Relaxed structures from a DFT study of rutile TiO2 with 1 Al for Ti and 1 F for O in 8 formula units; lowest arrangement found, (110) film clamped to the lattice of MoO2

They can include metastable forms, forms that only their symmetry keeps from distorting, and reference structures, such as a clean host or a free molecule. Many lattices were held, and may come from another functional. Learned potentials proposed many of the starting structures, and made any amorphous part.

A crystal, started in the rutile structure (1 Al, 1 F, 15 O and 7 Ti atoms), relaxed in PBEsol while clamped as a (110) film:
24
Lattice="4.6761 4.6858 -0.0079 4.8049 -4.8048 0 -4.7443 0.0557 -5.5428" pbc="T T T"
O 1.527 -3.23 -5.498
F 3.284 -1.503 -5.475
Ti 0.074 -0.081 -5.523
Ti 2.446 2.242 -4.265
O 3.793 0.882 -4.174
O -0.966 0.962 -4.187
O 0.848 3.827 -4.214
Al 2.464 -2.481 -4.123
O 0.905 -0.912 -4.14
O 1.477 -3.316 -2.797
O 3.298 -1.5 -2.813
Ti 4.771 -0.215 -2.794
Ti -0.177 0.037 -2.789
O 1.421 1.415 -2.778
O 3.221 3.257 -2.769
Ti 2.179 -2.255 -1.479
Ti 2.446 2.131 -1.489
O 3.869 -3.872 -1.361
O 5.681 -1 -1.395
O 0.886 -0.901 -1.376
O 3.793 0.874 -1.412
Ti 4.957 -4.571 -0.001
O 3.305 -1.48 -0.027
O 6.15 1.377 -0.027

A crystal, started in the rutile structure (1 Al, 1 F, 15 O and 7 Ti atoms), relaxed in r2SCAN+rVV10 while clamped as a (110) film:
24
Lattice="4.6579 4.663 -0.0091 4.8115 -4.8115 0 -4.7371 0.0718 -5.5568" pbc="T T T"
Ti 0.211 -4.51 -5.554
O 1.539 -3.232 -5.506
F 3.289 -1.511 -5.481
Ti 0.083 -0.083 -5.536
Ti 2.433 2.235 -4.273
O 0.9 -0.906 -4.152
O 3.782 0.873 -4.187
O -0.965 0.966 -4.197
O 0.834 3.817 -4.222
Al 2.494 -2.512 -4.133
O 1.489 -3.315 -2.815
O 3.294 -1.508 -2.831
Ti 4.775 -0.222 -2.8
Ti -0.172 0.044 -2.796
O 1.415 1.408 -2.785
O 3.208 3.243 -2.778
Ti 2.181 -2.247 -1.486
Ti 2.437 2.119 -1.486
O 3.873 -3.877 -1.364
O 5.677 -1.019 -1.401
O 0.882 -0.902 -1.379
O 3.785 0.866 -1.417
O 3.3 -1.484 -0.032
O 6.136 1.357 -0.034

A crystal, started in the rutile structure (1 Al, 1 F, 15 O and 7 Ti atoms), relaxed in LDA while clamped as a (110) film:
24
Lattice="4.616 4.6246 -0.0067 4.7821 -4.7821 0 -4.7018 0.0759 -5.5126" pbc="T T T"
O 1.52 -3.212 -5.468
Ti 0.076 -0.078 -5.493
F 3.269 -1.491 -5.448
O -0.963 0.962 -4.167
Ti 2.413 2.209 -4.232
O 0.831 3.78 -4.191
Al 2.434 -2.45 -4.1
O 0.908 -0.917 -4.117
O 3.751 0.856 -4.148
O 1.472 -3.3 -2.782
O 3.278 -1.493 -2.798
Ti 4.76 -0.213 -2.776
Ti -0.168 0.051 -2.777
O 1.398 1.39 -2.765
O 3.181 3.214 -2.753
Ti 2.184 -2.232 -1.466
Ti 2.417 2.1 -1.471
O 3.841 -3.851 -1.356
O 5.643 -1.024 -1.383
O 0.879 -0.901 -1.371
O 3.756 0.85 -1.401
Ti 4.911 -4.572 -0.002
O 3.283 -1.478 -0.031
O 6.087 1.335 -0.03
